Relaxed surfaces of IrSb (P63/mmc)

Miller indices refer to the conventional cell with roughly a = 4.0 Å, c = 5.6 Å. A slab's termination, or an adsorbate's site, needn't be the most stable one. Unless it was free, the lattice is the bulk crystal's, which may come from another functional.

A (10-10) slab (6 Ir and 6 Sb atoms), relaxed in RPBE:
12
Lattice="4.0869 0 0 0 5.6207 0 0 0 23.7583" pbc="T T F"
Sb 0 4.216 7.253
Ir 2.043 2.824 8.49
Ir 2.043 5.607 8.49
Sb 0 1.405 9.482
Sb 2.043 4.216 10.727
Ir 0 0 11.879
Ir 0 2.81 11.879
Sb 2.043 1.405 13.032
Sb 0 4.216 14.276
Ir 2.043 0.014 15.269
Ir 2.043 2.797 15.269
Sb 0 1.405 16.506

A (10-10) slab with H added as an adsorbate (1 H, 12 Ir and 12 Sb atoms), relaxed in RPBE with the first 14 atoms held:
25
Lattice="4.0869 5.6207 0 -4.0869 5.6207 0 0 0 23.7583" pbc="T T F"
Sb 0 4.216 6.003
Sb 0 9.836 6.003
Ir -2.043 2.824 7.24
Ir 2.043 2.824 7.24
Ir -2.043 5.607 7.24
Ir 2.043 5.607 7.24
Sb 0 1.405 8.232
Sb 0 7.026 8.232
Sb -2.043 4.216 9.477
Sb 2.043 4.216 9.477
Ir 0 0 10.629
Ir 0 2.81 10.629
Ir 0 5.621 10.629
Ir 0 8.431 10.629
Sb -2.044 7.004 11.774
Sb 2.043 7.047 11.773
Sb 0.011 4.215 13.013
Sb -0.014 9.836 13.014
Ir 2.042 5.664 14.002
Ir -2.045 8.388 14.003
Ir -2.045 5.621 14.133
Ir 2.042 8.431 14.134
H -2.041 4.215 15.225
Sb -0.001 1.405 15.291
Sb -0.001 7.026 15.291

A (10-10) slab with S added as an adsorbate (12 Ir, 1 S and 12 Sb atoms), relaxed in RPBE with the first 14 atoms held:
25
Lattice="4.0869 5.6207 0 -4.0869 5.6207 0 0 0 23.7583" pbc="T T F"
Sb 0 4.216 6.003
Sb 0 9.836 6.003
Ir -2.043 2.824 7.24
Ir 2.043 2.824 7.24
Ir -2.043 5.607 7.24
Ir 2.043 5.607 7.24
Sb 0 1.405 8.232
Sb 0 7.026 8.232
Sb -2.043 4.216 9.477
Sb 2.043 4.216 9.477
Ir 0 0 10.629
Ir 0 2.81 10.629
Ir 0 5.621 10.629
Ir 0 8.431 10.629
Sb -2.044 7.034 11.804
Sb 2.043 7.018 11.804
Sb 0.032 4.216 13.005
Sb -0.033 9.836 13.001
Ir 2.045 5.654 14.079
Ir -2.042 8.398 14.079
Ir -2.044 2.816 14.152
Ir -2.044 5.615 14.152
Sb 0.001 1.407 15.357
Sb 0.001 7.024 15.357
S -2.067 4.216 15.986

A (10-10) slab (12 Ir and 12 Sb atoms), relaxed in RPBE with the first 14 atoms held:
24
Lattice="4.0869 5.6207 0 -4.0869 5.6207 0 0 0 23.7583" pbc="T T F"
Sb 0 4.216 6.003
Sb 0 9.836 6.003
Ir -2.043 2.824 7.24
Ir 2.043 2.824 7.24
Ir -2.043 5.607 7.24
Ir 2.043 5.607 7.24
Sb 0 1.405 8.232
Sb 0 7.026 8.232
Sb -2.043 4.216 9.477
Sb 2.043 4.216 9.477
Ir 0 0 10.629
Ir 0 2.81 10.629
Ir 0 5.621 10.629
Ir 0 8.431 10.629
Sb -2.043 7.025 11.772
Sb 2.043 7.027 11.772
Sb -0.001 4.216 13.03
Sb 0.001 9.836 13.03
Ir -2.044 5.64 14.008
Ir 2.044 5.639 14.004
Ir -2.043 8.413 14.004
Ir 2.043 8.411 14.008
Sb 0 1.405 15.251
Sb 0 7.026 15.251
